Crystal record: RbSr2PCl2 (P-6m2)

The formula and the starting structure were drawn at random, so another structure may well be more stable.

VASP relaxed the cell in PBEsol, with PBE PAW potentials (P, Cl, Rb_sv, Sr_sv), a 450 eV cutoff, Gaussian smearing of 0.02 eV. That geometry also served for G0W0@PBE (ABINIT) and r2SCAN (GPAW). A copy was also relaxed with the machine-learned potential PET-MAD-S 1.6.

Computing times, on virtual CPUs of a shared server
Method | k-points | One run
PBEsol (VASP) | 6×6×2 | not given
r2SCAN (GPAW) | 6×6×2 | 1.9 min on 2 CPUs
HSE06@PBE (GPAW) | 4×4×1 | 31 s on 2 CPUs
G0W0@PBE (ABINIT) | 3×3×1 | not given
PET-MAD-S 1.6 | n/a | under 1 s on 1 CPU
One run is the wall time to compute the 6-atom cell from scratch, at fixed geometry with those k-points, plus any analysis of its bands, orbitals and charges, which differs between methods.

The G0W0@PBE gap is rough, as its k-mesh is coarse. The formation energy's elemental references include orthorhombic P.

The crystal is hexagonal, P-6m2 (No. 187), with a = 4.284 Å, c = 11.635 Å. Its sites are P 1e (2/3, 1/3, 0); Cl 2h (1/3, 2/3, 0.3199); Rb 1b (0, 0, 1/2); Sr 2g (0, 0, 0.1439). Rb has 6 Cl at 3.24 Å.

At 0 K, PBEsol finds no imaginary vibration at the zone centre.

Property | Method and value
Band gap (eV) | PBEsol gives 0.72, G0W0@PBE gives 1.51, r2SCAN gives 1.03
Formation energy (eV/atom) | PBEsol gives −1.690, PET-MAD-S 1.6 gives −1.954
Volume per atom (Å³) | PBEsol gives 30.82, PET-MAD-S 1.6 gives 31.92
Bulk modulus (GPa) | PBEsol gives 28, PET-MAD-S 1.6 gives 27
Harmonic-mean electron mass (m_e) | PBEsol gives 0.296, r2SCAN gives 0.370
Harmonic-mean hole mass (m_e) | PBEsol gives 0.87, r2SCAN gives 1.09
Shear modulus (GPa) | PBEsol gives 15, PET-MAD-S 1.6 gives 10
Debye temperature from elasticity (K) | PBEsol gives 227, PET-MAD-S 1.6 gives 192
Highest TO phonon at Γ (cm⁻¹) | PBEsol gives 269, PET-MAD-S 1.6 gives 273

In PBEsol the gap is direct; the valence edge is mainly P p and Sr d.